Relaxed structures: Fm-3m HfC(100) on Fm-3m Pt(111)

3 cells of HfC(100) on 5 of Pt(111), with [001] along [1-21]; the film is strained by +4.0% and +0.1% in the plane and −0.5% along its normal. The learned potential PET-MAD placed the film on the substrate, for up to three pairs of terminations. DFT then relaxed up to 6 Å on each side of the interface, with the rest of the substrate held and the rest of the film rigid, and the same atoms of each slab alone.

The interface (15 C, 15 Hf and 30 Pt atoms), relaxed in r2SCAN+rVV10:
60
Lattice="0 4.8199 0 -6.9569 -2.4099 0 0 0 36" pbc="T T F"
Pt -5.564 -1.602 6.557
Pt -6.955 0.808 6.557
Pt -4.172 0.808 6.557
Pt -1.389 0.808 6.557
Pt -2.781 3.218 6.557
Pt -6.956 -0.803 8.849
Pt -4.173 -0.803 8.849
Pt -5.565 1.607 8.849
Pt -2.782 1.607 8.849
Pt -1.391 4.017 8.849
Pt -5.566 0 11.1
Pt -2.783 0 11.1
Pt 0 0 11.1
Pt -4.174 2.41 11.1
Pt -1.391 2.41 11.1
Pt -1.424 0.825 13.313
Pt 0 3.24 13.312
Pt -5.55 -1.621 13.363
Pt -4.19 0.755 13.416
Pt -2.833 3.193 13.368
Pt -6.947 -0.742 15.492
Pt -1.449 4.071 15.506
Pt -5.534 1.593 15.659
Pt -2.861 1.591 15.672
Pt -4.201 -0.815 15.892
Pt -6.951 -2.304 17.659
Pt -1.391 2.509 17.666
Pt -2.622 0.148 18.184
Pt -5.714 0.151 18.191
Pt -4.167 2.623 18.299
Hf -6.457 -2.051 20.267
C -6.454 0.326 20.264
C -1.877 0.325 20.262
Hf -1.867 2.768 20.269
Hf -4.162 0.358 20.387
C -4.165 2.723 20.373
C -6.497 -2.065 22.554
Hf -6.493 0.345 22.553
C -4.161 0.347 22.599
Hf -1.832 0.344 22.553
Hf -4.163 2.757 22.57
C -1.825 2.756 22.554
Hf -6.481 -2.066 24.856
C -6.481 0.346 24.855
Hf -4.162 0.344 24.856
C -1.843 0.346 24.855
C -4.162 2.756 24.855
Hf -1.843 2.754 24.856
Hf -6.48 0.345 27.125
Hf -1.842 0.345 27.125
Hf -4.161 2.755 27.125
C -6.482 -2.068 27.172
C -4.163 0.342 27.172
C -1.844 2.752 27.172
Hf -6.481 -2.067 29.365
C -6.481 0.343 29.437
Hf -4.162 0.343 29.365
C -1.843 0.342 29.437
C -4.162 2.752 29.437
Hf -1.844 2.753 29.365

The strained slab of Fm-3m HfC(100) alone (15 C and 15 Hf atoms), relaxed in r2SCAN+rVV10:
30
Lattice="0 4.8199 0 -6.9569 -2.4099 0 0 0 22.4" pbc="T T F"
C -6.471 0.427 6.625
C -1.834 0.427 6.625
C -4.153 2.837 6.625
Hf -6.471 -1.982 6.687
Hf -4.152 0.427 6.687
Hf -1.834 2.838 6.687
C -6.471 -1.982 8.887
Hf -6.471 0.428 8.916
C -4.153 0.427 8.887
Hf -1.833 0.428 8.916
Hf -4.152 2.838 8.916
C -1.834 2.837 8.887
Hf -6.472 -1.983 11.201
C -6.471 0.429 11.2
Hf -4.153 0.427 11.201
C -1.833 0.429 11.2
C -4.152 2.839 11.2
Hf -1.834 2.837 11.201
C -6.473 -1.984 13.517
Hf -6.471 0.429 13.47
C -4.154 0.426 13.517
Hf -1.833 0.429 13.47
Hf -4.152 2.839 13.47
C -1.835 2.836 13.517
Hf -6.472 -1.984 15.709
Hf -4.153 0.426 15.709
Hf -1.834 2.836 15.709
C -6.471 0.426 15.781
C -1.833 0.426 15.781
C -4.152 2.836 15.781
